Relaxed structures: P6/mmm NbAu2(11-20) on I4/mmm Ba2ZrO4(001)

3 cells of NbAu2(11-20) on 4 of Ba2ZrO4(001), with [0001] along [010]; the film is strained by +3.8% and +2.0% in the plane and −2.5% along its normal. The learned potential PET-MAD placed the film on the substrate, for up to three pairs of terminations. DFT then relaxed up to 6 Å on each side of the interface, with the rest of the substrate held and the rest of the film rigid, and the same atoms of each slab alone.

The interface (30 Au, 24 Ba, 15 Nb, 48 O and 12 Zr atoms), relaxed in r2SCAN+rVV10:
129
Lattice="8.3632 0 0 0 8.3632 0 0 0 43.2" pbc="T T F"
O 4.17 0.004 6.736
O 8.352 0.004 6.736
O 4.17 4.186 6.736
O 8.352 4.186 6.736
Ba 2.094 2.093 6.854
Ba 6.276 2.093 6.854
Ba 2.094 6.275 6.854
Ba 6.276 6.275 6.854
Zr 4.179 0.002 8.8
Zr 8.36 0.002 8.8
O 4.175 2.093 8.806
O 8.357 2.093 8.806
O 2.086 4.179 8.803
Zr 4.179 4.184 8.8
O 6.268 4.179 8.803
Zr 8.36 4.184 8.8
O 4.175 6.275 8.806
O 8.357 6.275 8.806
O 2.086 8.36 8.803
O 6.268 8.36 8.803
Ba 2.088 2.091 10.809
Ba 6.269 2.091 10.809
Ba 2.088 6.273 10.809
Ba 6.269 6.273 10.809
O 4.176 0.008 10.95
O 8.358 0.008 10.95
O 4.176 4.19 10.95
O 8.358 4.19 10.95
O 2.091 2.091 13.413
O 6.272 2.091 13.413
O 2.091 6.272 13.413
O 6.272 6.272 13.413
Ba 0 0 13.55
Ba 4.182 0 13.55
Ba 0 4.182 13.55
Ba 4.182 4.182 13.55
O 2.091 0 15.532
O 6.272 0 15.532
O 0 2.091 15.532
Zr 2.091 2.091 15.532
O 4.182 2.091 15.532
Zr 6.272 2.091 15.532
O 2.091 4.182 15.532
O 6.272 4.182 15.532
O 0 6.272 15.532
Zr 2.091 6.272 15.532
O 4.182 6.272 15.532
Zr 6.272 6.272 15.532
Ba 0 0 17.514
Ba 4.182 0 17.514
Ba 0 4.182 17.514
Ba 4.182 4.182 17.514
O 2.091 2.091 17.651
O 6.272 2.091 17.651
O 2.091 6.272 17.651
O 6.272 6.272 17.651
O 0.052 4.186 20.05
O 4.13 4.186 20.05
O 4.285 0.003 20.231
O 8.261 0.003 20.231
Ba 2.091 2.141 20.289
Ba 6.273 2.109 20.279
Ba 2.091 6.228 20.288
Ba 6.273 6.26 20.279
O 6.273 4.185 22.059
O 2.091 4.185 22.163
Zr 4.196 4.185 22.218
Zr 8.349 4.185 22.218
Zr 0.002 0.004 22.257
O 2.091 0.003 22.297
Zr 4.18 0.004 22.257
O 0 2.066 22.261
O 4.182 2.066 22.261
O 0 6.305 22.262
O 4.182 6.305 22.262
O 6.273 0.004 22.6
O 4.241 4.185 24.188
O 8.305 4.185 24.188
Ba 2.091 2.291 24.314
Ba 2.091 6.082 24.314
Ba 6.273 2.259 24.377
Ba 6.273 6.109 24.379
O 0.334 0.008 24.775
O 3.848 0.008 24.775
Nb 0.366 0.009 26.683
Nb 3.816 0.009 26.683
Au 4.855 2.699 27.334
Au 7.69 2.699 27.334
Au 4.855 5.687 27.335
Au 7.69 5.687 27.336
Au 2.091 2.769 27.399
Au 2.091 5.624 27.4
Nb 6.272 0.012 27.585
Nb 0.543 4.194 29.505
Nb 3.639 4.194 29.505
Nb 6.272 4.194 29.579
Au 2.09 1.346 29.651
Au 4.861 1.365 29.671
Au 7.682 1.365 29.672
Au 2.091 7.046 29.652
Au 4.861 7.024 29.671
Au 7.683 7.024 29.671
Nb 0.697 0.013 31.88
Nb 3.484 0.013 31.88
Nb 6.272 0.013 31.88
Au 2.09 2.832 31.88
Au 4.878 2.832 31.88
Au 7.665 2.832 31.88
Au 2.091 5.559 31.88
Au 4.879 5.559 31.88
Au 7.667 5.559 31.88
Au 2.094 1.387 34.106
Au 4.882 1.387 34.106
Au 7.669 1.387 34.106
Au 2.087 7.005 34.105
Au 4.874 7.005 34.105
Au 7.662 7.005 34.105
Nb 0.696 4.196 34.242
Nb 3.483 4.196 34.242
Nb 6.271 4.196 34.242
Nb 0.699 0.015 36.212
Nb 3.487 0.015 36.212
Nb 6.275 0.015 36.212
Au 2.094 2.714 36.493
Au 4.882 2.714 36.493
Au 7.67 2.714 36.493
Au 2.092 5.68 36.491
Au 4.88 5.68 36.491
Au 7.668 5.68 36.491

The strained slab of P6/mmm NbAu2(11-20) alone (30 Au and 15 Nb atoms), relaxed in r2SCAN+rVV10:
45
Lattice="8.3632 0 0 0 8.3632 0 0 0 22.4" pbc="T T F"
Au 2.08 2.76 6.609
Au 4.868 2.755 6.607
Au 7.656 2.761 6.61
Au 2.079 5.665 6.613
Au 4.867 5.665 6.612
Au 7.655 5.67 6.611
Nb 0.693 0.034 6.902
Nb 3.467 0.034 6.903
Nb 6.264 0.034 6.905
Nb 0.683 4.215 8.847
Nb 3.479 4.215 8.847
Nb 6.259 4.215 8.847
Au 2.081 1.413 8.977
Au 4.869 1.413 8.976
Au 7.657 1.413 8.976
Au 2.08 7.019 8.977
Au 4.868 7.019 8.975
Au 7.656 7.019 8.976
Nb 0.686 0.033 11.205
Nb 3.474 0.033 11.205
Nb 6.261 0.033 11.205
Au 2.079 2.852 11.205
Au 4.867 2.852 11.205
Au 7.655 2.852 11.205
Au 2.08 5.58 11.205
Au 4.868 5.58 11.205
Au 7.656 5.58 11.205
Au 2.083 1.407 13.431
Au 4.871 1.407 13.431
Au 7.658 1.407 13.431
Au 2.076 7.026 13.429
Au 4.863 7.026 13.429
Au 7.651 7.026 13.429
Nb 0.685 4.217 13.566
Nb 3.472 4.217 13.566
Nb 6.26 4.217 13.566
Nb 0.688 0.036 15.537
Nb 3.476 0.036 15.537
Nb 6.264 0.036 15.537
Au 2.083 2.735 15.817
Au 4.871 2.735 15.817
Au 7.659 2.735 15.817
Au 2.081 5.7 15.816
Au 4.869 5.7 15.816
Au 7.657 5.7 15.816
